Relaxed surfaces of Ni2Ge3O8 (C2/m)

Miller indices refer to the conventional cell with roughly a = 9.8 Å, b = 5.8 Å, c = 5.0 Å, beta = 98.3°. A slab's termination, or an adsorbate's site, needn't be the most stable one. Unless it was free, the lattice is the bulk crystal's, which may come from another functional.

A (001) slab (18 Ge, 12 Ni and 48 O atoms), relaxed in r2SCAN+U:
78
Lattice="5.7048 0 0 0 9.6025 0 0 0 28.5296" pbc="T T F"
O 0.006 2.953 7.758
O 2.859 2.95 7.755
O 0.006 7.751 7.755
O 2.858 7.754 7.758
Ge 1.433 3.617 8.531
Ge 4.284 3.618 8.531
Ge 1.431 8.419 8.531
Ge 4.285 8.419 8.531
O 1.431 0.511 8.664
O 4.285 0.511 8.664
O 1.433 5.312 8.665
O 4.283 5.312 8.664
Ni 0.006 1.362 9.726
Ni 2.858 1.372 9.707
Ni 0.005 6.173 9.707
Ni 2.858 6.164 9.726
O 1.433 2.794 10.14
O 4.283 2.794 10.14
O 1.43 7.596 10.14
O 4.286 7.595 10.14
O 0.005 0.026 11.17
O 2.858 0.112 11.219
O 2.858 4.827 11.17
O 0.006 4.914 11.22
Ge 1.405 3.864 11.833
Ge 4.311 3.864 11.833
Ge 1.459 8.665 11.833
Ge 4.257 8.665 11.833
O 0.006 2.774 12.407
O 2.858 7.575 12.406
O 2.858 2.761 12.544
O 0.006 7.563 12.544
O 1.561 4.71 13.563
O 4.155 4.709 13.563
O 1.303 9.511 13.563
O 4.413 9.511 13.563
Ni 0.005 1.538 13.946
Ni 2.858 6.339 13.945
Ge 2.858 3.506 14.265
Ge 0.006 8.308 14.265
Ni 2.858 0.674 14.584
Ni 0.006 5.475 14.584
O 1.561 2.303 14.966
O 4.155 2.303 14.967
O 1.303 7.105 14.966
O 4.413 7.104 14.967
O 2.858 4.251 15.986
O 0.006 9.053 15.986
O 0.005 4.239 16.123
O 2.858 9.04 16.123
Ge 1.405 3.149 16.696
Ge 4.311 3.149 16.697
Ge 1.459 7.951 16.696
Ge 4.257 7.951 16.697
O 0.006 2.099 17.31
O 2.858 6.9 17.31
O 2.858 2.185 17.359
O 0.006 6.987 17.359
O 1.433 4.219 18.389
O 4.283 4.218 18.389
O 1.431 9.02 18.389
O 4.286 9.02 18.389
Ni 0.006 0.84 18.823
Ni 2.858 0.849 18.804
Ni 2.858 5.641 18.823
Ni 0.006 5.65 18.804
O 1.433 1.701 19.866
O 4.284 1.701 19.866
O 1.431 6.502 19.866
O 4.285 6.502 19.865
Ge 1.433 3.395 19.998
Ge 4.283 3.395 19.999
Ge 1.431 8.196 19.998
Ge 4.286 8.197 19.999
O 0.005 4.06 20.771
O 2.858 4.063 20.774
O 0.006 8.864 20.775
O 2.859 8.861 20.771

A (001) slab (18 Ge, 12 Ni and 48 O atoms), relaxed in r2SCAN+U with the first 26 atoms held:
78
Lattice="5.7048 0 0 0 9.6025 0 0 0 27.534" pbc="T T F"
O 1.558 4.708 11.84
O 4.147 4.708 11.84
O 1.295 9.509 11.84
O 4.41 9.509 11.84
Ni 0 1.527 12.256
Ni 2.852 6.329 12.256
Ge 2.852 3.506 12.553
Ge 0 8.308 12.553
Ni 2.852 0.684 12.85
Ni 0 5.485 12.85
O 1.558 2.305 13.266
O 4.147 2.305 13.266
O 1.295 7.106 13.266
O 4.41 7.106 13.266
O 2.852 4.24 14.262
O 0 9.041 14.262
O 0 4.278 14.408
O 2.852 9.079 14.408
Ge 1.373 3.183 14.978
Ge 4.331 3.183 14.978
Ge 1.479 7.984 14.978
Ge 4.226 7.984 14.978
O 0 2.088 15.548
O 2.852 6.889 15.548
O 2.852 2.125 15.694
O 0 6.927 15.694
O 1.266 0.65 7.06
O 4.439 0.65 7.06
O 1.587 5.451 7.06
O 4.118 5.451 7.06
Ni 0 2.124 7.566
Ni 2.852 6.925 7.566
Ge 2.852 4.372 7.73
Ge 0 9.173 7.73
Ni 2.852 1.325 8.011
Ni 0 6.126 8.011
O 1.583 3.051 8.344
O 4.121 3.051 8.344
O 1.269 7.852 8.344
O 4.436 7.852 8.344
O 0 0.13 9.492
O 2.852 4.931 9.492
O 2.852 0.154 9.593
O 0 4.955 9.593
Ge 1.377 3.855 10.122
Ge 4.327 3.855 10.122
Ge 1.475 8.656 10.122
Ge 4.23 8.656 10.122
O 0 2.731 10.658
O 2.852 7.532 10.658
O 2.852 2.778 10.831
O 0 7.579 10.831
O 1.543 4.071 16.67
O 4.162 4.071 16.67
O 1.31 8.873 16.67
O 4.395 8.873 16.67
Ni 0 0.865 17.12
Ni 2.852 5.666 17.12
Ge 2.852 2.901 17.394
Ge 0 7.702 17.394
Ni 2.852 0.039 17.714
Ni 0 4.841 17.714
O 1.559 1.672 18.134
O 4.146 1.672 18.134
O 1.294 6.473 18.134
O 4.411 6.473 18.134
O 2.852 3.741 19.006
O 0 8.542 19.006
O 0 3.733 19.354
O 2.852 8.535 19.354
Ge 1.385 2.511 19.805
Ge 4.32 2.511 19.805
Ge 1.467 7.313 19.805
Ge 4.237 7.313 19.805
O 0 1.649 20.579
O 2.852 6.45 20.579
O 2.852 2.021 20.742
O 0 6.822 20.742

A (100) slab (12 Ge, 8 Ni and 32 O atoms), relaxed in r2SCAN+U:
52
Lattice="4.8929 0 0 0 5.7048 0 0 0 32.2588" pbc="T T F"
Ni 4.207 0 7.41
O 2.421 0 7.983
O 0.199 1.537 7.962
O 0.199 4.168 7.962
O 2.574 2.852 8.056
Ge 4.206 2.852 8.918
Ge 1.745 1.391 9.06
Ge 1.745 4.313 9.06
O 0.879 2.852 9.987
O 1.072 0 10.065
O 3.344 1.556 10.082
O 3.344 4.149 10.082
Ni 4.234 0 11.011
Ni 3.609 2.852 11.727
O 4.493 1.295 12.651
O 1.904 2.852 12.734
O 4.493 4.41 12.651
O 2.042 0 12.792
Ge 1.187 1.48 13.74
Ge 1.187 4.225 13.74
Ge 3.634 0 13.756
O 0.341 0 14.697
O 2.764 1.294 14.846
O 0.476 2.852 14.751
O 2.764 4.41 14.846
Ni 3.666 2.852 15.747
Ni 2.943 0 16.512
O 3.845 1.558 17.412
O 3.845 4.147 17.412
O 1.241 0 17.508
O 1.375 2.852 17.562
Ge 0.529 1.373 18.518
Ge 2.976 2.852 18.502
Ge 0.529 4.332 18.518
O 4.706 0 19.525
O 4.567 2.852 19.467
O 2.116 1.557 19.607
O 2.116 4.147 19.607
Ni 3.001 0 20.532
Ni 2.375 2.852 21.248
O 3.265 1.296 22.177
O 0.644 2.852 22.194
O 3.265 4.408 22.177
O 0.837 0 22.272
Ge 4.865 1.461 23.198
Ge 4.865 4.244 23.198
Ge 2.403 0 23.34
O 4.035 0 24.203
O 1.517 1.316 24.297
O 4.189 2.852 24.276
O 1.517 4.389 24.297
Ni 2.402 2.852 24.849
